Relaxed structures from a DFT study of the aqueous equilibrium [W(OH)2(H2O)4]²⁺ ⇌ [W(OH)3(H2O)3]⁺ + H⁺

They can include metastable forms and fragments. Learned potentials proposed many of the starting structures.

A dissolved species (10 H, 6 O and 1 W atoms, charge +2, triplet), relaxed in B3LYP-D4 in a continuum of water:
17
pbc="F F F"
W -0.365 0.323 0.039
O 1.435 0.091 -1.1
O -1.231 -1.333 -1.006
O 0.495 1.993 1.077
O 0.865 -1.016 1.325
O -1.136 1.559 -1.19
O -1.668 0.154 1.425
H 0.829 2.735 0.541
H -0.958 -2.229 -0.737
H 2.299 0.405 -0.777
H 0.381 -1.553 1.976
H 1.589 -0.699 -1.648
H 1.513 -1.607 0.902
H -1.665 1.227 -1.936
H 1.171 1.804 1.752
H -1.212 -1.313 -1.98
H -2.343 -0.541 1.335

A dissolved species (10 H, 6 O and 1 W atoms, charge +2, triplet), relaxed in B3LYP-D4 in a continuum of water:
17
pbc="F F F"
W -0.43 -0.1 -0.218
O 1.705 -0.734 -0.284
O 0.6 1.631 0.514
O -0.773 -1.843 -0.918
O -0.227 0.634 -2.223
O -2.149 0.719 -0.125
O -0.625 -0.837 1.782
H 2.333 -0.338 0.345
H 1.861 -1.694 -0.267
H 1.208 2.143 -0.048
H 0.922 1.685 1.431
H -0.933 -2.565 -0.285
H -0.571 1.524 -2.418
H 0.656 0.577 -2.632
H -2.666 0.639 0.696
H -1.087 -0.271 2.428
H 0.177 -1.172 2.221

A dissolved species (10 H, 6 O and 1 W atoms, charge +2, triplet), relaxed in B3LYP-D4 in a continuum of water:
17
pbc="F F F"
W -0.066 0.1 -0.406
O 1.011 1.693 0.535
O -1.167 -1.519 -1.287
O -1.346 0.066 1.316
O 0.913 -1.39 0.925
O 1.373 -0.258 -1.607
O -1.182 1.312 -1.363
H 0.731 2.602 0.321
H -1.047 -2.404 -0.899
H 2.164 0.308 -1.563
H -2.125 -1.395 -1.416
H -1.109 0.539 2.134
H 1.983 1.677 0.458
H 1.798 -1.685 0.647
H 0.975 -1.187 1.875
H -1.845 -0.732 1.567
H -1.063 2.27 -1.239

A dissolved species (10 H, 6 O and 1 W atoms, charge +2, triplet), relaxed in B3LYP-D4 in a continuum of water:
17
pbc="F F F"
W -0.142 0.244 -0.394
O -2.093 -0.527 -0.843
O 1.8 1.035 0.037
O 0.456 -1.808 0.224
O -0.834 2 -0.667
O 0.44 -0.311 -2.125
O -0.597 0.23 1.698
H -2.867 -0.016 -0.543
H -2.268 -1.461 -0.626
H 1.854 1.788 0.653
H 2.495 0.404 0.301
H 0.754 -1.963 1.138
H 1.096 -2.255 -0.357
H -0.246 2.768 -0.559
H 1.362 -0.13 -2.38
H 0.092 0.333 2.378
H -1.303 -0.331 2.067

A dissolved species (10 H, 6 O and 1 W atoms, charge +2, triplet), relaxed in B3LYP-D4 in a continuum of water:
17
pbc="F F F"
W 0.294 -0.141 -0.363
O -0.248 1.693 0.778
O -0.517 0.784 -2.12
O 1.105 -1.076 1.384
O 1.948 0.764 -0.672
O 0.449 -1.761 -1.355
O -1.683 -0.582 0.332
H 0.493 2.251 1.072
H -0.855 1.614 1.534
H -1.072 0.237 -2.705
H -0.971 1.639 -2.015
H 1.106 -0.561 2.211
H 0.784 -1.968 1.608
H 2.679 0.604 -0.048
H 0.797 -2.557 -0.917
H -2.458 -0.074 0.03
H -1.851 -0.867 1.248

A dissolved species (10 H, 6 O and 1 W atoms, charge +2, singlet), relaxed in B3LYP-D4 in a continuum of water:
17
pbc="F F F"
W -0.148 -0.479 0.519
O -1.789 0.783 0.937
O -1.264 -1.266 -1.079
O 1.095 0.843 1.589
O 1.598 -1.3 -0.346
O -0.423 -1.675 1.712
O 0.231 1.167 -1.093
H -1.717 1.623 1.422
H -2.6 0.808 0.402
H -2.176 -1.014 -1.3
H -0.906 -1.812 -1.8
H 0.796 1.668 2.007
H 2.065 0.869 1.513
H 2.496 -0.966 -0.177
H 1.611 -1.793 -1.185
H 1.096 1.609 -1.103
H 0.035 0.937 -2.017

A dissolved species (8 H, 5 O and 1 W atoms, charge +2, singlet), relaxed in B3LYP-D4 in a continuum of water:
14
pbc="F F F"
W 0.059 -0.116 0.515
O -1.881 0.606 0.268
O 0.25 -0.487 2.162
O -0.657 -1.84 -0.413
O 1.861 -0.568 -0.431
O 0.642 1.871 0.268
H 2.061 -1.403 -0.89
H 1.529 2.169 -0.003
H 0.044 2.639 0.286
H -1.595 -2.037 -0.585
H 2.582 0.064 -0.599
H -2.138 1.545 0.276
H -2.649 0.071 0.001
H -0.108 -2.513 -0.854

A dissolved species (10 H, 6 O and 1 W atoms, charge +2, singlet), relaxed in B3LYP-D4 in a continuum of water:
17
pbc="F F F"
W 0.293 0.653 -0.094
O -1.707 0.99 -0.691
O -0.325 0.785 1.913
O 2.069 -0.266 0.591
O -0.521 -1.508 0.251
O 0.894 2.237 -0.34
O 0.643 -0.195 -1.987
H 2.238 -0.472 1.526
H -2.067 0.732 -1.557
H 2.612 -0.86 0.046
H -1.233 0.964 2.211
H -0.023 -0.279 -2.691
H -0.861 -1.991 -0.521
H 1.412 -0.743 -2.219
H -2.45 1.095 -0.071
H -1.176 -1.633 0.958
H 0.201 0.49 2.676

A dissolved species (10 H, 6 O and 1 W atoms, charge +2, singlet), relaxed in B3LYP-D4 in a continuum of water:
17
pbc="F F F"
W 0.388 0.126 0.602
O 1.784 0.603 -0.905
O 0.755 -1.927 0.283
O -0.978 -0.192 -1.269
O 1.376 0.368 1.979
O -1.408 -0.447 1.543
O -0.377 2.077 0.363
H 2.26 -0.051 -1.445
H 1.812 1.46 -1.366
H 1.345 -2.279 -0.406
H 0.146 -2.635 0.555
H -1.252 -1.105 -1.459
H -0.655 0.169 -2.112
H -1.712 -1.367 1.629
H -2.168 0.142 1.682
H -1.275 2.347 0.621
H -0.043 2.713 -0.294

A dissolved species with 12 outer waters (34 H, 18 O and 1 W atoms, charge +2, singlet), relaxed in B3LYP-D4 in a continuum of water:
53
pbc="F F F"
W 1.191 1.85 -0.022
O -0.402 2.956 -0.886
O 0.34 2.226 1.878
O 2.26 0.236 0.858
O -0.499 0.248 -0.002
O 2.45 3.026 -0.069
O 1.505 0.937 -1.918
H 1.977 -0.003 1.779
H -0.741 2.612 -1.754
H 2.32 -0.573 0.286
H -0.567 2.622 1.896
H 0.784 1.102 -2.581
H -0.733 -0.19 -0.856
H 1.723 -0.029 -1.874
H -1.145 3.203 -0.283
H -0.447 -0.489 0.674
H 0.442 1.506 2.557
O -0.557 -1.687 1.815
H -1.525 -1.792 1.982
H -0.212 -2.541 1.46
O 1.842 -0.439 5.772
H 2.318 -1.277 5.887
H 1.118 -0.482 6.418
O 2.147 -1.558 -1.133
H 2.929 -2.079 -1.449
H 1.422 -2.194 -1.025
O -3.258 -1.527 2.244
H -3.827 -2.173 1.799
H -3.344 -0.7 1.715
O 0.998 0.021 3.2
H 1.278 -0.181 4.124
H 0.389 -0.694 2.898
O -2.049 3.29 1.237
H -2.656 2.515 1.16
H -2.57 4.03 1.581
O 0.559 -3.988 0.788
H 1.515 -3.863 0.679
H 0.243 -4.234 -0.096
O -3.128 0.834 0.761
H -2.222 0.653 0.417
H -3.703 0.824 -0.021
O 4.362 -2.867 -1.993
H 4.274 -3.274 -2.87
H 4.649 -3.593 -1.416
O -1.176 2.574 -5.709
H -2.112 2.695 -5.937
H -0.828 2.002 -6.412
O -1.381 -0.922 -2.306
H -0.817 -1.589 -2.731
H -2.245 -1.35 -2.2
O -0.756 1.631 -3.174
H -1.198 0.765 -3.047
H -0.935 1.929 -4.099

A dissolved species with 12 outer waters (34 H, 18 O and 1 W atoms, charge +2, singlet), relaxed in B3LYP-D4 in a continuum of water:
53
pbc="F F F"
W 0.154 0.34 -0.015
O -1.811 1.136 -0.268
O 0.161 1.348 1.813
O 1.824 -0.895 0.687
O -0.924 -1.198 1.259
O 1.127 1.427 -0.949
O -0.28 -1.072 -1.6
H 1.784 -1.866 0.478
H -2.285 0.8 -1.067
H 2.657 -0.595 0.219
H -0.484 2.093 1.948
H -1.068 -0.8 -2.14
H -1.09 -2.069 0.827
H -0.431 -2.012 -1.297
H -2.395 1.033 0.53
H -1.775 -0.846 1.622
H 0.375 0.941 2.701
O 0.368 4.159 -0.135
H -0.026 4.591 -0.909
H 0.636 3.274 -0.454
O -0.719 -3.37 -0.356
H 0.207 -3.656 -0.145
H -1.202 -4.149 -0.67
O 0.338 0.462 4.292
H 0.206 -0.495 4.371
H -0.548 0.859 4.454
O 3.148 -3.672 -2.226
H 2.831 -2.81 -2.589
H 2.794 -4.348 -2.824
O -0.33 2.101 -3.371
H 0.24 1.9 -2.6
H 0.225 1.925 -4.145
O -3.016 0.369 2.017
H -3.954 0.137 2.085
H -2.791 0.868 2.84
O -2.097 1.813 4.175
H -2.664 2.086 4.912
H -1.845 2.636 3.716
O -2.252 0.271 -2.772
H -2.948 0.082 -3.419
H -1.655 0.958 -3.167
O -1.359 3.545 1.909
H -2.229 3.403 1.506
H -0.793 3.887 1.17
O 3.92 -0.309 -0.849
H 3.413 -0.514 -1.669
H 4.124 0.636 -0.906
O 1.888 -3.555 0.147
H 2.394 -3.682 -0.702
H 2.331 -4.097 0.817
O 2.252 -1.168 -2.896
H 2.235 -0.82 -3.8
H 1.336 -1.083 -2.555

A dissolved species with 12 outer waters (34 H, 18 O and 1 W atoms, charge +2, singlet), relaxed in B3LYP-D4 in a continuum of water:
53
pbc="F F F"
W 0.133 1.924 -0.359
O -1.933 1.773 0.103
O 0.493 2.219 1.707
O 2.138 1.276 -0.543
O -0.013 -0.297 0.366
O 0.236 3.555 -0.904
O -0.277 0.973 -2.215
H 2.602 1.058 0.308
H -2.459 1.174 -0.488
H 2.316 0.598 -1.248
H -0.267 2.01 2.31
H -1.167 0.548 -2.294
H 0.385 -1.003 -0.208
H 0.444 0.382 -2.561
H -2.151 1.62 1.056
H -0.931 -0.621 0.555
H 1.346 1.847 2.054
O -2.835 0.207 -1.871
H -3.551 0.549 -2.465
H -3.049 -0.722 -1.692
O -1.22 -0.739 4.101
H -0.36 -0.968 3.672
H -1.784 -1.516 3.973
O 1.163 -1.118 2.736
H 1.436 -2.042 2.63
H 0.765 -0.862 1.87
O 2.839 0.977 2.024
H 2.503 0.14 2.412
H 3.664 1.226 2.507
O 0.836 -2.415 -1.104
H -0.08 -2.778 -1.228
H 1.325 -3.08 -0.596
O 3.458 -0.834 -4.834
H 2.957 -1.209 -5.576
H 4.2 -1.447 -4.709
O -4.733 1.291 -3.479
H -4.877 0.822 -4.316
H -5.612 1.333 -3.069
O 5.13 1.79 3.282
H 5.088 1.761 4.251
H 5.911 1.258 3.058
O -1.757 -3.178 -1.226
H -2.225 -2.936 -2.041
H -2.111 -2.573 -0.536
O -2.442 -1.399 0.826
H -3.199 -0.8 0.718
H -2.526 -1.76 1.723
O -1.859 1.533 2.795
H -2.334 2.122 3.4
H -1.723 0.678 3.284
O 1.948 -0.432 -2.582
H 1.668 -1.292 -2.192
H 2.488 -0.622 -3.386

A dissolved species with 12 outer waters (34 H, 18 O and 1 W atoms, charge +2, singlet), relaxed in B3LYP-D4 in a continuum of water:
53
pbc="F F F"
W -0.172 0.612 0.076
O -2.297 0.579 0.06
O -0.116 0.665 2.175
O 1.835 -0.038 0.098
O -0.606 -1.586 0.387
O 0.092 2.295 -0.281
O -0.268 -0.034 -1.96
H 2.314 -0.55 0.816
H -2.685 -0.173 -0.463
H 2.23 -0.247 -0.78
H -0.847 0.899 2.798
H -0.891 0.434 -2.584
H 0.068 -2.299 0.525
H 0.616 -0.108 -2.396
H -2.844 0.654 0.897
H -1.338 -1.931 -0.17
H 0.722 0.553 2.715
O 1.985 2.711 -2.362
H 1.346 2.645 -1.619
H 2.706 3.263 -2.024
O 1.23 -3.5 0.938
H 0.873 -4.193 1.517
H 1.59 -3.975 0.171
O -3.403 -1.019 -3.67
H -2.937 -0.152 -3.676
H -2.96 -1.548 -4.35
O 2.351 0.028 -2.551
H 2.393 1.017 -2.6
H 2.92 -0.322 -3.253
O 5.604 -2.189 1.471
H 6.175 -1.952 2.219
H 5.985 -1.713 0.715
O -1.888 3.478 -1.892
H -1.215 3.134 -1.264
H -2.687 3.605 -1.357
O -3.851 0.847 2.174
H -3.26 1.001 2.948
H -4.333 0.03 2.376
O 2.034 0.28 3.641
H 2.479 -0.419 3.102
H 2.64 1.037 3.631
O -1.942 1.332 4.071
H -1.855 2.243 4.397
H -1.874 0.77 4.86
O -1.931 1.327 -3.527
H -2.013 2.152 -2.975
H -1.535 1.609 -4.366
O 2.973 -1.571 1.897
H 2.448 -2.371 1.672
H 3.925 -1.793 1.744
O -2.942 -1.747 -1.114
H -3.735 -2.191 -0.777
H -3.111 -1.58 -2.079

A dissolved species with 12 outer waters (34 H, 18 O and 1 W atoms, charge +2, triplet), relaxed in B3LYP-D4 in a continuum of water:
53
pbc="F F F"
W -1.384 -0.438 -0.26
O 0.788 -0.921 -0.272
O -0.516 1.331 0.494
O -1.696 -2.196 -1.033
O -1.356 0.35 -2.239
O -3.147 0.288 -0.118
O -1.483 -1.393 1.634
H 1.224 -0.804 0.615
H 1.005 -1.866 -0.532
H 0.058 1.921 -0.093
H -0.167 1.393 1.428
H -1.816 -2.94 -0.419
H -1.411 1.348 -2.353
H -0.655 0.023 -2.87
H -3.561 0.309 0.783
H -1.559 -0.884 2.49
H -0.882 -2.186 1.749
O 0.584 -0.514 -3.862
H 0.595 -0.144 -4.758
H 1.346 -0.106 -3.382
O -1.369 2.973 -2.45
H -1.279 3.288 -3.362
H -0.479 3.091 -2.037
O -1.777 0.113 3.788
H -1.722 -0.292 4.667
H -0.963 0.664 3.678
O 0.963 2.803 -1.079
H 1.575 2.138 -1.473
H 1.519 3.493 -0.642
O 2.279 0.594 -2.051
H 3.233 0.438 -1.983
H 1.859 0.026 -1.362
O 2.006 -0.722 2.137
H 2.971 -0.645 2.077
H 1.845 -1.551 2.617
O -4.183 0.469 2.422
H -4.574 1.343 2.572
H -3.379 0.447 2.987
O 1.307 -3.447 -0.857
H 2.24 -3.675 -0.986
H 0.879 -3.472 -1.756
O 0.017 -3.578 1.667
H 0.705 -3.657 2.345
H 0.496 -3.61 0.81
O -0.156 -3.12 -3.103
H -0.835 -2.808 -2.458
H 0.186 -2.284 -3.485
O 0.466 1.366 2.955
H 0.926 2.152 3.287
H 1.151 0.67 2.811
O 2.426 4.77 0.145
H 3.383 4.69 0.009
H 2.318 4.763 1.11

A dissolved species with 12 outer waters (34 H, 18 O and 1 W atoms, charge +2, triplet), relaxed in B3LYP-D4 in a continuum of water:
53
pbc="F F F"
W -0.675 0.178 -0.552
O 1.081 -1.092 -0.424
O 0.733 1.471 0.488
O -1.501 -1.265 -1.52
O -0.028 0.967 -2.414
O -2.023 1.569 -0.467
O -1.347 -0.555 1.341
H 1.728 -0.853 0.284
H 0.817 -2.049 -0.225
H 1.339 1.008 1.119
H 0.312 2.236 0.998
H -1.913 -1.986 -0.986
H 0.296 1.919 -2.416
H 0.615 0.415 -2.961
H -2.645 1.544 0.281
H -1.619 0.184 1.97
H -0.715 -1.145 1.837
O -2.082 1.495 2.813
H -1.963 1.42 3.772
H -1.505 2.246 2.529
O 1.353 -4.826 -2.032
H 1.064 -5.726 -2.25
H 2.318 -4.837 -2.141
O 1.186 5.101 3.198
H 2.081 5.163 2.827
H 1.323 4.797 4.11
O 0.381 -3.54 0.196
H -0.598 -3.593 0.101
H 0.754 -4.109 -0.516
O -2.384 -3.411 -0.024
H -2.849 -3.211 0.804
H -2.908 -4.106 -0.453
O 1.552 -0.552 -3.863
H 2.421 -0.66 -3.447
H 1.08 -1.417 -3.721
O 0.443 -2.148 2.582
H 0.548 -2.849 1.901
H 0.209 -2.6 3.407
O 0.009 -2.71 -3.382
H 0.462 -3.437 -2.906
H -0.542 -2.25 -2.708
O -0.433 3.427 1.765
H -0.799 3.938 1.008
H 0.155 4.036 2.276
O 0.69 3.508 -2.404
H -0.003 3.884 -1.808
H 1.531 3.66 -1.945
O -1.358 4.185 -0.715
H -1.726 3.266 -0.726
H -2.079 4.771 -0.991
O 2.273 -0.257 1.854
H 3.183 -0.272 2.186
H 1.762 -0.934 2.355

A dissolved species with 12 outer waters (34 H, 18 O and 1 W atoms, charge +2, triplet), relaxed in B3LYP-D4 in a continuum of water:
53
pbc="F F F"
W -1.478 0.839 -0.783
O 0.565 0.124 -0.582
O -0.682 2.4 0.491
O -1.814 -0.617 -1.98
O -0.848 2.007 -2.467
O -3.182 1.746 -0.764
O -2.076 -0.306 0.91
H 1.301 0.784 -0.38
H 0.764 -0.681 -0.024
H -0.145 3.063 -0.008
H -0.135 2.142 1.292
H -1.983 -1.512 -1.59
H -0.138 2.658 -2.237
H -0.538 1.49 -3.276
H -3.824 1.472 -0.077
H -2.945 -0.038 1.308
H -1.41 -0.486 1.643
O -0.912 -2.143 4.955
H -1.854 -2.05 5.169
H -0.449 -1.832 5.749
O 0.895 1.637 2.466
H 0.885 2.13 3.3
H 0.549 0.729 2.672
O -0.068 0.571 -4.527
H 0.465 -0.135 -4.087
H 0.547 1.029 -5.119
O -0.211 -0.821 2.669
H 0.326 -1.437 2.121
H -0.454 -1.298 3.501
O 2.449 1.799 0.13
H 2.158 1.821 1.066
H 3.35 1.391 0.114
O 0.593 -3.521 -1.471
H 0.991 -4.352 -1.77
H 0.863 -2.83 -2.123
O -2.092 -3.154 -0.968
H -1.147 -3.393 -1.113
H -2.188 -3.083 -0.006
O 0.981 3.611 -1.278
H 1.304 4.512 -1.424
H 1.72 3.095 -0.876
O 4.926 0.655 -0.006
H 4.896 -0.222 -0.421
H 5.323 0.497 0.865
O -4.499 0.638 1.558
H -5.255 0.03 1.548
H -4.625 1.192 2.344
O 1.248 -2.095 0.747
H 2.208 -2.117 0.876
H 1.056 -2.75 0.028
O 1.267 -1.261 -2.942
H 1.094 -0.706 -2.148
H 2.227 -1.222 -3.075

A dissolved species with 12 outer waters (34 H, 18 O and 1 W atoms, charge +2, triplet), relaxed in B3LYP-D4 in a continuum of water:
53
pbc="F F F"
W -0.955 -0.253 -0.398
O 1.192 -0.322 -0.749
O -0.269 1.626 0.478
O -1.025 -1.996 -1.23
O -1.282 0.606 -2.304
O -2.782 0.195 0.044
O -0.688 -1.153 1.52
H 1.74 0.261 -0.171
H 1.547 -1.253 -0.583
H 0.596 1.551 0.97
H -0.931 2.056 1.107
H -0.981 -2.756 -0.624
H -1.607 1.562 -2.363
H -0.574 0.467 -3.008
H -3.086 -0.033 0.942
H -1.248 -0.72 2.226
H 0.25 -1.247 1.866
O -2.427 0.145 3.031
H -2.328 1.109 2.861
H -2.562 0.046 3.985
O 2.374 -2.654 4.663
H 1.599 -3.1 5.04
H 2.66 -2.036 5.355
O 2.148 1.086 1.366
H 2.902 1.639 1.617
H 2.19 0.248 1.891
O -2.084 2.709 2.036
H -1.873 3.544 2.482
H -2.778 2.913 1.362
O 1.834 -1.418 2.291
H 2.032 -1.874 3.147
H 2.182 -1.986 1.574
O 0.521 0.111 -4.146
H 1.37 0.531 -3.94
H 0.654 -0.858 -3.956
O 0.6 -2.502 -3.471
H 1.482 -2.808 -3.174
H 0.063 -2.395 -2.654
O 2.095 -2.733 -0.21
H 2.58 -3.024 -1.02
H 1.325 -3.322 -0.154
O 3.188 -3.355 -2.631
H 3.929 -2.802 -2.925
H 3.457 -4.267 -2.83
O -2.093 3.095 -2.405
H -1.27 3.508 -2.051
H -2.729 3.116 -1.655
O 0.333 3.766 -1.29
H 0.406 4.57 -0.754
H 0.199 3.041 -0.643
O -3.698 2.75 -0.159
H -3.513 1.778 -0.179
H -4.663 2.842 -0.173
